Relaxed surfaces of Pt5Se3As (Pc)

Miller indices refer to the conventional cell with roughly a = 6.6 Å, b = 4.6 Å, c = 11.1 Å, beta = 101.6°. A slab's termination, or an adsorbate's site, needn't be the most stable one. Unless it was free, the lattice is the bulk crystal's, which may come from another functional.

A (10-2) slab (6 As, 30 Pt and 18 Se atoms), relaxed in r2SCAN with the first 18 atoms held:
54
Lattice="4.6468 0 0 0 15.3634 0 0 0 27.0563" pbc="T T F"
Se 4.123 5.616 11.815
Se 0.524 13.298 11.815
Pt 2.663 7.563 11.984
Pt 1.983 15.245 11.984
Se 3.709 1.613 12.459
Se 0.938 9.294 12.459
Pt 2.73 3.882 12.945
Pt 1.917 11.564 12.945
Pt 1.139 6.02 13.533
Pt 3.508 13.701 13.533
Pt 0.462 0.489 14.12
Pt 4.185 8.171 14.12
As 1.356 2.769 14.613
As 3.291 10.451 14.613
Pt 4.26 4.421 15.051
Pt 0.387 12.102 15.051
Se 2.826 6.473 15.241
Se 1.821 14.155 15.241
Se 0.449 2.581 7.143
Se 4.198 10.262 7.143
Pt 1.893 4.539 7.508
Pt 2.754 12.221 7.508
Se 3.606 6.262 7.702
Se 1.041 13.944 7.702
Pt 1.854 0.85 8.318
Pt 2.792 8.532 8.318
Pt 3.43 2.978 8.909
Pt 1.216 10.66 8.909
Pt 0.369 5.179 9.497
Pt 4.278 12.861 9.497
As 1.377 7.414 9.909
As 3.27 15.096 9.909
Pt 0.323 1.401 10.384
Pt 4.324 9.083 10.384
Se 1.752 3.465 10.623
Se 2.895 11.147 10.623
Se 4.059 0.956 16.441
Se 0.588 8.638 16.441
Pt 2.615 2.913 16.663
Pt 2.032 10.595 16.663
Se 0.932 4.657 17.185
Se 3.715 12.338 17.185
Pt 2.04 6.89 17.593
Pt 2.607 14.571 17.593
Pt 1.073 1.39 18.166
Pt 3.574 9.072 18.166
Pt 4.114 3.518 18.793
Pt 0.533 11.2 18.793
As 3.496 5.84 19.283
As 1.15 13.522 19.283
Pt 0.497 7.52 19.599
Pt 4.15 15.201 19.599
Se 2.711 1.869 19.949
Se 1.935 9.551 19.949

A (001) slab (2 As, 10 Pt and 6 Se atoms), relaxed in r2SCAN with the first 6 atoms held:
18
Lattice="4.6468 0 0 0 6.6294 0 0 0 23.5437" pbc="T T F"
Se 0.524 0.289 10.547
As 3.291 4.28 10.596
Pt 1.917 2.312 10.982
Pt 4.185 5.536 12.562
Se 0.938 3.565 12.935
Se 2.826 0.898 12.978
Pt 0.384 0.132 7.303
Se 3.658 4.791 7.441
Se 1.79 2.08 7.488
Pt 3.448 1.238 9.084
Pt 0.377 3.436 9.082
Pt 1.978 5.627 9.061
Pt 2.658 4.481 14.53
Pt 1.098 6.626 14.482
Pt 4.267 2.251 14.555
As 1.377 3.029 16.01
Se 4.121 5.731 16.069
Pt 2.727 1.109 16.312

A (10-3) slab (6 As, 30 Pt and 18 Se atoms), relaxed in r2SCAN with the first 24 atoms held:
54
Lattice="4.6468 0 0 0 20.5785 0 0 0 26.5331" pbc="T T F"
As 3.291 7.775 10.94
Pt 2.663 20.521 11.233
Pt 2.73 16.718 11.327
Pt 0.387 9.282 11.743
Pt 0.462 13.146 11.694
Se 0.938 1.519 12.091
Se 0.524 5.563 12.379
Se 1.821 11.237 12.397
Pt 1.139 18.664 12.388
As 1.356 15.253 12.696
Pt 1.983 7.42 12.989
Pt 1.917 3.617 13.083
Pt 4.185 0.046 13.451
Pt 4.26 16.76 13.5
Se 3.709 8.997 13.847
Pt 3.508 5.564 14.144
Se 4.123 13.042 14.136
Se 2.826 18.715 14.154
As 3.291 2.152 14.452
Pt 2.663 14.899 14.746
Pt 2.73 11.095 14.839
Pt 0.462 7.524 15.207
Pt 0.387 3.66 15.256
Se 0.938 16.475 15.603
Se 4.24 3.848 7.149
Pt 2.869 1.954 7.881
Pt 2.774 5.631 7.944
Se 1.036 7.202 8.528
Se 0.52 11.209 8.819
Pt 1.226 3.797 8.986
As 1.517 0.511 9.161
Pt 1.897 9.251 9.624
Pt 1.993 13.005 9.627
Pt 4.339 1.849 10.011
Pt 4.308 5.704 10.038
Se 3.673 14.648 10.223
Se 4.148 18.648 10.561
Se 2.912 3.788 10.744
Pt 3.528 11.164 10.653
Se 0.582 20.49 15.771
Se 1.836 5.64 15.944
Pt 1.163 13.075 15.885
As 1.223 9.657 16.214
Pt 2.026 1.76 16.437
Pt 2.035 18.552 16.511
Pt 4.255 11.232 16.929
Pt 4.149 14.988 16.949
Se 3.719 3.318 17.432
Pt 3.564 20.461 17.54
Se 2.779 13.112 17.752
As 3.483 17.139 17.909
Pt 0.495 1.709 18.526
Pt 0.522 18.632 18.637
Se 1.936 20.516 19.395

A (102) slab (6 As, 30 Pt and 18 Se atoms), relaxed in r2SCAN with the first 22 atoms held:
54
Lattice="4.6468 0 0 0 19.111 0 0 0 25.5195" pbc="T T F"
Se 0.524 7.938 10.844
Se 4.123 17.494 10.844
Se 0.938 3.823 10.893
Se 3.709 13.378 10.893
Pt 4.26 1.777 11.46
Pt 0.387 11.332 11.46
Pt 4.185 5.653 11.71
Pt 0.462 15.209 11.71
Pt 1.917 9.352 12.356
Pt 2.73 18.908 12.356
Pt 2.663 3.656 12.68
Pt 1.983 13.211 12.68
As 1.356 1.633 13.162
Se 2.826 7.052 13.188
As 3.291 11.188 13.162
Se 1.821 16.608 13.188
Pt 1.139 5.449 13.931
Pt 3.508 15.004 13.931
Se 4.123 3.827 14.627
Se 0.524 13.383 14.627
Se 0.938 9.267 14.675
Se 3.709 18.823 14.675
Se 3.678 7.91 7.022
Se 0.969 17.466 7.022
Pt 0.352 5.956 7.904
Pt 4.295 15.512 7.904
Pt 4.273 0.095 8.04
Pt 0.374 9.651 8.04
Pt 1.911 3.978 8.71
Pt 2.736 13.534 8.71
Pt 2.002 7.784 8.889
Pt 2.645 17.339 8.889
Se 2.86 1.624 9.297
Se 1.786 11.18 9.297
As 3.224 5.797 9.419
As 1.423 15.352 9.419
Pt 1.177 0.013 10.16
Pt 3.47 9.569 10.16
Pt 4.233 7.182 15.227
Pt 0.414 16.738 15.227
Pt 0.501 1.546 15.483
Pt 4.146 11.102 15.483
Pt 2.694 5.165 16.134
Pt 1.952 14.72 16.134
Pt 2.701 9.018 16.447
Pt 1.945 18.573 16.447
As 1.283 7.067 16.933
As 3.364 16.622 16.933
Se 1.881 2.924 17.077
Se 2.766 12.48 17.077
Pt 3.547 1.202 17.574
Pt 1.1 10.758 17.574
Se 4.318 8.973 18.269
Se 0.329 18.529 18.269
